Relaxed structures: Fm-3m Li2Te(110) on Fm-3m Mg2Ge(110)

1 cell of Li2Te(110) on 1 of Mg2Ge(110), with [1-10] along [1-10]; the film is strained by −2.2% and −2.2% in the plane and +1.2% along its normal. The learned potential PET-MAD placed the film on the substrate, for up to three pairs of terminations. DFT then relaxed up to 6 Å on each side of the interface, with the rest of the substrate held and the rest of the film rigid, and the same atoms of each slab alone.

The interface (10 Ge, 16 Li, 20 Mg and 8 Te atoms), relaxed in r2SCAN+rVV10:
54
Lattice="4.4848 0 0 0 6.3425 0 0 0 51.84" pbc="T T F"
Ge 2.243 3.172 6.569
Mg 0.001 1.714 6.661
Mg 0.001 4.628 6.664
Ge 0 0 8.784
Mg 2.243 1.612 8.815
Mg 2.244 4.731 8.814
Mg 0 1.586 11.082
Ge 2.242 3.171 11.082
Mg 0 4.757 11.082
Ge 0 0 13.324
Mg 2.242 1.586 13.324
Mg 2.242 4.757 13.324
Mg 0 1.586 15.567
Ge 2.242 3.171 15.567
Mg 0 4.757 15.567
Ge 0 0 17.809
Mg 2.242 1.586 17.809
Mg 2.242 4.757 17.809
Mg 0 1.586 20.051
Ge 2.242 3.171 20.051
Mg 0 4.757 20.051
Ge 4.484 0.001 22.284
Mg 2.241 1.583 22.288
Mg 2.241 4.762 22.288
Mg 4.483 1.578 24.531
Ge 2.24 3.173 24.545
Mg 4.483 4.767 24.531
Mg 2.24 1.519 26.705
Mg 2.239 4.828 26.704
Ge 4.482 0.002 26.785
Li 4.481 1.485 28.994
Li 4.48 4.863 28.994
Te 2.238 3.174 29.117
Te 4.478 0.003 31.404
Li 2.236 1.592 31.419
Li 2.236 4.757 31.419
Li 4.479 1.571 33.715
Te 2.235 3.174 33.713
Li 4.476 4.777 33.712
Te 4.477 0.003 36.032
Li 2.233 1.606 36.031
Li 2.237 4.742 36.034
Li 4.479 1.571 38.353
Te 2.235 3.174 38.352
Li 4.476 4.777 38.351
Te 4.477 0.003 40.671
Li 2.233 1.606 40.67
Li 2.237 4.742 40.673
Li 4.481 1.539 42.993
Te 2.237 3.174 42.994
Li 4.477 4.808 42.993
Li 2.241 1.437 45.124
Li 2.243 4.909 45.127
Te 0.001 0.003 45.318

The strained slab of Fm-3m Li2Te(110) alone (16 Li and 8 Te atoms), relaxed in r2SCAN+rVV10:
24
Lattice="4.4848 0 0 0 6.3425 0 0 0 30.24" pbc="T T F"
Te 2.242 3.176 6.994
Li 0 1.741 7.185
Li 4.482 4.611 7.188
Te 4.477 0.005 9.319
Li 2.235 1.639 9.32
Li 2.238 4.713 9.319
Li 4.477 1.572 11.642
Te 2.232 3.176 11.641
Li 4.473 4.779 11.639
Te 4.475 0.004 13.96
Li 2.23 1.607 13.959
Li 2.234 4.744 13.962
Li 4.477 1.572 16.281
Te 2.232 3.176 16.279
Li 4.473 4.779 16.278
Te 4.475 0.004 18.599
Li 2.23 1.607 18.598
Li 2.234 4.744 18.601
Li 4.479 1.541 20.921
Te 2.235 3.175 20.921
Li 4.474 4.81 20.92
Li 2.239 1.439 23.052
Li 2.241 4.911 23.055
Te 4.483 0.004 23.246
